Relaxed surfaces of Cu6InO8 (Fm-3m)

Miller indices refer to the conventional cell with roughly a = 9.1 Å. A slab's termination, or an adsorbate's site, needn't be the most stable one. Unless it was free, the lattice is the bulk crystal's, which may come from another functional.

A (110) slab (24 Cu, 4 In and 32 O atoms, net moment 3.2 μB), relaxed in r2SCAN with the first 22 atoms held:
60
Lattice="6.4574 0 0 -0.0003 9.1425 0 0 0 27.7118" pbc="T T F"
O 1.375 3.239 12.212
O 5.082 3.239 12.212
Cu 0 4.54 12.227
In 3.229 4.54 12.227
O 1.375 5.842 12.242
O 5.082 5.842 12.242
Cu 0 9.112 12.227
O 0 1.25 13.642
O 0 7.784 13.62
Cu 1.614 2.249 13.845
Cu 4.843 2.249 13.845
Cu 1.614 6.821 13.845
Cu 4.843 6.821 13.845
O 3.229 3.248 14.048
O 3.228 5.857 14.07
O 1.853 7.8 15.448
O 4.604 7.8 15.448
O 1.853 1.26 15.478
O 4.604 1.26 15.478
Cu 3.229 4.53 15.463
In 0 9.101 15.463
Cu 3.229 9.101 15.463
O 0 1.547 7.406
O 3.229 3.303 7.606
Cu 1.641 2.34 7.67
Cu 4.816 2.34 7.67
Cu 3.229 4.477 9.021
O 1.798 7.772 8.988
O 4.66 7.773 8.988
In 0 9.085 8.99
O 1.924 1.144 9.141
O 4.533 1.144 9.141
Cu 3.228 8.964 9.08
O 3.229 5.812 10.34
O 3.229 3.154 10.437
Cu 1.605 6.815 10.584
Cu 4.852 6.815 10.584
Cu 1.63 2.191 10.678
Cu 4.827 2.191 10.678
O 0 1.265 10.84
O 0 7.784 10.84
O 3.229 3.169 16.834
O 3.229 5.791 16.86
Cu 1.606 6.738 17.003
Cu 4.851 6.738 17.003
Cu 1.62 2.217 17.123
Cu 4.838 2.217 17.123
O 0 7.707 17.197
O 0 1.207 17.39
Cu 0 4.375 18.617
O 1.303 5.694 18.562
O 5.154 5.694 18.562
O 1.432 3.182 18.704
O 5.025 3.182 18.704
In 3.229 4.487 18.702
Cu 0 8.948 18.656
Cu 1.586 6.862 20.046
Cu 4.872 6.862 20.046
O 0 7.83 20.118
O 3.229 6.07 20.299

A (331) slab (30 Cu, 5 In and 40 O atoms, net moment 4.5 μB), relaxed in r2SCAN with the first 29 atoms held:
75
Lattice="6.4574 0 0 3.2283 14.0804 0 0 0 24.52" pbc="T T F"
Cu 6.457 0.734 10.606
Cu 4.843 7.774 10.606
Cu 8.072 7.774 10.606
O 3.228 6.888 11.046
O 4.604 11.635 11.372
O 8.311 11.635 11.372
O 3.229 4.344 11.625
O 6.457 2.306 11.689
Cu 1.614 3.325 11.657
Cu 4.843 3.325 11.657
Cu 3.228 10.365 11.657
In 6.457 10.365 11.657
O 4.604 9.095 11.941
O 8.311 9.095 11.941
O 3.229 13.843 12.267
Cu 3.229 5.916 12.707
Cu 4.843 12.956 12.707
Cu 8.071 12.956 12.707
O 6.457 12.07 13.148
O 1.853 2.737 13.474
O 4.604 2.738 13.474
O 6.457 9.526 13.726
Cu 3.229 1.467 13.758
In 6.457 1.467 13.758
O 3.229 7.489 13.79
Cu 4.843 8.508 13.758
Cu 8.072 8.508 13.758
O 1.854 0.197 14.043
O 4.604 0.197 14.043
O 1.842 1.2 7.281
O 4.615 1.2 7.281
O 6.457 8.223 7.379
O 3.228 6.549 7.547
In 6.457 0.008 7.604
Cu 6.457 14.071 7.554
Cu 4.862 7.331 7.66
Cu 8.053 7.331 7.66
O 5.071 12.849 7.767
O 7.843 12.849 7.767
O 3.229 3.383 8.162
Cu 1.648 2.542 8.537
Cu 4.809 2.542 8.537
Cu 6.457 9.649 8.521
O 6.457 1.747 8.974
O 5.125 6.41 9.331
O 7.79 6.41 9.331
In 3.229 5.194 9.419
O 6.457 11.207 9.538
Cu 4.855 12.234 9.542
Cu 8.059 12.234 9.542
Cu 6.457 5.126 9.583
O 3.228 13.219 9.588
O 1.389 3.884 9.823
O 5.068 3.883 9.823
O 6.457 8.654 10.182
O 3.229 4.919 14.346
Cu 1.629 4.066 14.847
Cu 4.829 4.066 14.847
Cu 6.457 11.053 14.884
O 6.457 3.197 15.321
O 5.151 7.779 15.476
O 7.764 7.779 15.476
Cu 6.457 6.513 15.812
Cu 4.876 13.465 15.813
Cu 8.038 13.465 15.813
In 3.229 6.626 15.869
O 6.457 12.612 15.936
O 1.431 5.373 16.153
O 5.027 5.373 16.153
Cu 6.457 1.676 16.297
O 3.229 13.967 16.466
O 6.457 10.063 16.564
Cu 4.871 9.176 16.727
Cu 8.044 9.176 16.727
O 3.228 8.463 17.146
